Relaxed surfaces of Nb3Au2 (I4/mmm)

Miller indices refer to the conventional cell with roughly a = 3.4 Å, c = 15.2 Å. A slab's termination, or an adsorbate's site, needn't be the most stable one. Unless it was free, the lattice is the bulk crystal's, which may come from another functional.

A (001) slab (4 Au and 6 Nb atoms), relaxed in r2SCAN+rVV10:
10
Lattice="3.3915 0 0 0 3.3915 0 0 0 28.4645" pbc="T T F"
Au 0 0 7.394
Nb 1.696 1.696 8.933
Nb 0 0 10.42
Nb 1.696 1.696 11.954
Au 0 0 13.47
Au 1.696 1.696 14.995
Nb 0 0 16.51
Nb 1.696 1.696 18.045
Nb 0 0 19.531
Au 1.696 1.696 21.07

A (110) slab (12 Au and 18 Nb atoms), relaxed in r2SCAN+rVV10:
30
Lattice="4.7964 0 0 -2.3982 7.6067 0 0 0 26.7709" pbc="T T F"
Au 0 3.003 7.333
Au 2.398 4.604 7.333
Nb 0 0 7.546
Nb 2.398 1.445 7.478
Nb 0 6.161 7.478
Nb 2.398 0 9.808
Nb 0 1.558 9.764
Au 2.398 3.033 9.797
Au 0 4.574 9.797
Nb 2.398 6.049 9.764
Nb 0 0 12.18
Nb 2.398 1.525 12.204
Au 0 3.036 12.189
Au 2.398 4.57 12.189
Nb 0 6.081 12.204
Nb 2.398 0 14.591
Nb 0 1.525 14.567
Au 2.398 3.036 14.582
Au 0 4.57 14.582
Nb 2.398 6.081 14.567
Nb 0 0 16.963
Nb 2.398 1.558 17.006
Au 0 3.033 16.974
Au 2.398 4.574 16.974
Nb 0 6.049 17.006
Nb 2.398 0 19.225
Nb 0 1.445 19.293
Nb 2.398 6.161 19.293
Au 2.398 3.003 19.438
Au 0 4.604 19.438

A (112) slab (12 Au and 18 Nb atoms), relaxed in r2SCAN+rVV10:
30
Lattice="4.7964 0 0 0 7.9758 0 0 0 28.0435" pbc="T T F"
Au 0 3.763 7.477
Nb 2.398 5.204 8.029
Nb 0 6.514 8.496
Nb 2.398 7.919 8.834
Au 0 1.415 9.017
Au 2.398 2.88 9.589
Nb 0 4.336 10.126
Nb 2.398 5.816 10.637
Nb 0 7.33 11.06
Au 2.398 0.753 11.512
Au 0 2.196 11.946
Nb 2.398 3.629 12.418
Nb 0 5.093 12.885
Nb 2.398 6.548 13.358
Au 0 0.014 13.799
Au 2.398 1.472 14.244
Nb 0 2.914 14.686
Nb 2.398 4.368 15.158
Nb 0 5.833 15.626
Au 2.398 7.266 16.097
Au 0 0.733 16.531
Nb 2.398 2.132 16.984
Nb 0 3.646 17.406
Nb 2.398 5.126 17.917
Au 0 6.582 18.455
Au 2.398 0.071 19.027
Nb 0 1.543 19.209
Nb 2.398 2.947 19.547
Nb 0 4.257 20.015
Au 2.398 5.699 20.566
